Relaxed crystal structures

Ba2HgSe2 (P4/nmm), relaxed in r2SCAN+rVV10:
{"group": "P4/nmm", "origin": 2, "cell": {"a": 4.639, "c": 15.7}, "sites": [["Hg", "2a", 0.75, 0.25, 0], ["Ba", "2c", 0.25, 0.25, 0.1852], ["Se", "2c", 0.25, 0.25, 0.3934], ["Ba", "2c", 0.25, 0.25, 0.6051], ["Se", "2c", 0.25, 0.25, 0.8128]]}

HgWSe2 (P-6m2), relaxed in r2SCAN+rVV10:
{"group": "P-6m2", "cell": {"a": 3.297, "c": 9.577}, "sites": [["W", "1a", 0, 0, 0], ["Se", "2h", "1/3", "2/3", 0.1742], ["Hg", "1b", 0, 0, 0.5]]}

HgMoSe2 (P-6m2), relaxed in r2SCAN+rVV10:
{"group": "P-6m2", "cell": {"a": 3.303, "c": 9.497}, "sites": [["Mo", "1a", 0, 0, 0], ["Se", "2h", "1/3", "2/3", 0.1748], ["Hg", "1b", 0, 0, 0.5]]}

Mo16Se31 (R3m), no spin, relaxed in r2SCAN+rVV10:
{"group": "R3m", "cell": {"a": 13.147, "c": 19.665}, "sites": [["Mo", "3a", 0, 0, 0], ["Mo", "9b", 0.1652, 0.8348, 0.3308], ["Mo", "9b", 0.4169, 0.5831, 0.3325], ["Mo", "9b", 0.9206, 0.0794, 0.328], ["Mo", "18c", 0.4155, 0.0833, 0.3326], ["Se", "3a", 0, 0, 0.2412], ["Se", "9b", 0.2502, 0.7498, 0.2478], ["Se", "9b", 0.7499, 0.2501, 0.2486], ["Se", "9b", 0.5003, 0.4997, 0.2483], ["Se", "18c", 0.2503, 0.0017, 0.2463], ["Se", "9b", 0.2488, 0.7512, 0.4162], ["Se", "9b", 0.7507, 0.2493, 0.4174], ["Se", "9b", 0.5, 0.5, 0.4171], ["Se", "18c", 0.2422, 0.0001, 0.4152]]}

Mg2HgSe2 (P3c1), relaxed in r2SCAN+rVV10:
{"group": "P3c1", "cell": {"a": 11.708, "c": 6.644}, "sites": [["Mg", "6d", 0.4523, 0.1198, 0.0056], ["Mg", "6d", 0.5365, 0.8798, 0], ["Se", "6d", 0.4573, 0.126, 0.3925], ["Se", "6d", 0.5541, 0.873, 0.3848], ["Hg", "6d", 0.1717, 0.0583, 0.1213]]}

HgAl2Se2 (P-6m2), relaxed in r2SCAN+rVV10:
{"group": "P-6m2", "cell": {"a": 3.718, "c": 11.138}, "sites": [["Al", "2g", 0, 0, 0.1157], ["Se", "2h", "1/3", "2/3", 0.2201], ["Hg", "1b", 0, 0, 0.5]]}

HgAl2Se2 (P-3m1), relaxed in r2SCAN+rVV10:
{"group": "P-3m1", "cell": {"a": 3.713, "c": 10.859}, "sites": [["Hg", "1a", 0, 0, 0], ["Al", "2c", 0, 0, 0.2396], ["Se", "2d", "1/3", "2/3", 0.3467]]}

Ba2HgSe2 (P42/mcm), relaxed in r2SCAN+rVV10:
{"group": "P4_2/mcm", "cell": {"a": 6.545, "c": 24.646}, "sites": [["Hg", "2d", 0.5, 0.5, 0.25], ["Hg", "4e", 0, 0.5, 0.25], ["Ba", "4i", 0.2497, 0.2497, 0], ["Se", "4j", 0.2506, 0.2506, 0.5], ["Se", "8o", 0.2482, 0.2482, 0.1328], ["Ba", "8o", 0.2503, 0.2503, 0.3668]]}

Na2HgSe2 (C2/m), relaxed in r2SCAN+rVV10:
{"group": "C2/m", "cell": {"a": 7.532, "b": 5.581, "c": 6.467, "beta": 104.77}, "sites": [["Hg", "2a", 0, 0, 0], ["Se", "4i", 0.3067, 0, 0.2522], ["Na", "4i", 0.7038, 0, 0.2948]]}

Ba2HgSe2 (Cmcm), relaxed in r2SCAN:
{"group": "Cmcm", "cell": {"a": 9.316, "b": 9.274, "c": 25.083}, "sites": [["Ba", "8f", 0, 0.2493, 0.0015], ["Ba", "16h", 0.2485, 0.4996, 0.1322], ["Hg", "4c", 0, 0.4302, 0.25], ["Hg", "8g", 0.1777, 0.7554, 0.25], ["Se", "8e", 0.251, 0, 0], ["Se", "8f", 0, 0.2469, 0.1331], ["Se", "8f", 0, 0.2485, 0.6286]]}
